Relaxed structures: P41212 Ti5Si4(001) on Pm-3m RbAu(110)

3 cells of Ti5Si4(001) on 6 of RbAu(110), with [100] along [1-11]; the film is strained by +4.9% and −1.1% in the plane and −0.8% along its normal. The learned potential PET-MAD placed the film on the substrate, for up to three pairs of terminations. DFT then relaxed up to 6 Å on each side of the interface, with the rest of the substrate held and the rest of the film rigid, and the same atoms of each slab alone.

The strained slab of P41212 Ti5Si4(001) alone (48 Si and 60 Ti atoms), relaxed in r2SCAN+rVV10:
108
Lattice="4.0465 5.7226 0 -16.186 11.4453 0 0 0 25.6" pbc="T T F"
Si -1.046 2.225 7.027
Si -6.441 6.04 7.027
Si -11.836 9.855 7.027
Ti 3.392 5.443 7.699
Ti -2.003 9.258 7.699
Ti -7.399 13.073 7.699
Ti -3.071 3.876 7.753
Ti -8.466 7.691 7.753
Ti -13.862 11.506 7.753
Ti -0.105 4.378 8.44
Si -0.323 7.463 8.384
Ti -5.5 8.194 8.44
Si -5.719 11.278 8.384
Ti -10.895 12.008 8.44
Si -11.114 15.093 8.384
Si 0.565 1.806 8.715
Si -4.831 5.622 8.715
Si -10.226 9.437 8.715
Ti -2.536 6.484 9.203
Ti -7.931 10.299 9.203
Ti -13.326 14.114 9.203
Ti -1.954 1.713 9.395
Ti -7.349 5.528 9.395
Ti -12.744 9.343 9.395
Si 1.989 4.978 9.834
Si -3.406 8.793 9.834
Si -8.801 12.608 9.834
Si -1.974 4.188 10.043
Si -7.37 8.003 10.043
Si -12.765 11.818 10.043
Ti -4.713 3.622 10.396
Ti -10.109 7.437 10.396
Ti -15.504 11.252 10.396
Ti -0.193 6.198 10.73
Ti -5.588 10.013 10.73
Ti -10.984 13.828 10.73
Ti 0.267 3.16 11.177
Ti -5.128 6.975 11.177
Ti -10.524 10.79 11.177
Si -2.31 7.489 11.546
Si -7.705 11.303 11.546
Si -13.1 15.119 11.546
Si -2.571 2.583 11.769
Si -7.966 6.398 11.769
Si -13.362 10.213 11.769
Ti -2.5 5.084 12.332
Ti 2.192 5.972 12.255
Ti -7.896 8.899 12.332
Ti -3.203 9.787 12.255
Ti -13.291 12.714 12.332
Ti -8.598 13.602 12.255
Si 0.467 1.151 12.851
Si -4.928 4.966 12.851
Si -10.323 8.781 12.851
Si -0.04 5.025 13.041
Si -5.436 8.841 13.041
Si -10.831 12.655 13.041
Ti -0.476 7.851 13.415
Ti -5.871 11.666 13.415
Ti -11.267 15.482 13.415
Ti 1.859 3.446 13.803
Ti -3.537 7.261 13.803
Ti -8.932 11.076 13.803
Ti -1.224 2.828 14.197
Ti -6.619 6.643 14.197
Ti -12.015 10.458 14.197
Si 3.217 5.719 14.562
Si -2.178 9.534 14.562
Si -7.574 13.349 14.562
Si -1.642 5.617 14.729
Si -7.038 9.433 14.729
Si -12.433 13.248 14.729
Ti -3.935 4.773 15.272
Ti -9.33 8.588 15.272
Ti -14.726 12.403 15.272
Ti 0.833 5.707 15.361
Ti -4.562 9.522 15.361
Ti -9.958 13.337 15.361
Si -3.157 2.43 15.893
Si -8.553 6.245 15.893
Si -13.948 10.061 15.893
Si 0.624 3.206 16.06
Si -4.771 7.021 16.06
Si -10.167 10.836 16.06
Ti -1.886 7.65 16.302
Ti -7.281 11.465 16.302
Ti -12.676 15.28 16.302
Ti -1.022 1.21 16.854
Ti -6.417 5.025 16.854
Ti -11.812 8.84 16.854
Ti -1.534 4.282 17.098
Ti -6.93 8.097 17.098
Ti -12.325 11.912 17.098
Si -4.283 3.681 17.649
Si -9.678 7.496 17.649
Si -15.073 11.311 17.649
Si 1.42 4.78 17.747
Si -3.975 8.595 17.747
Si -9.371 12.41 17.747
Ti 0.543 7.056 18.219
Ti -4.852 10.871 18.219
Ti -10.248 14.686 18.219
Ti 1.254 2.262 18.292
Ti -4.142 6.077 18.292
Ti -9.537 9.892 18.292
Si -1.765 6.385 18.588
Si -7.16 10.2 18.588
Si -12.555 14.015 18.588
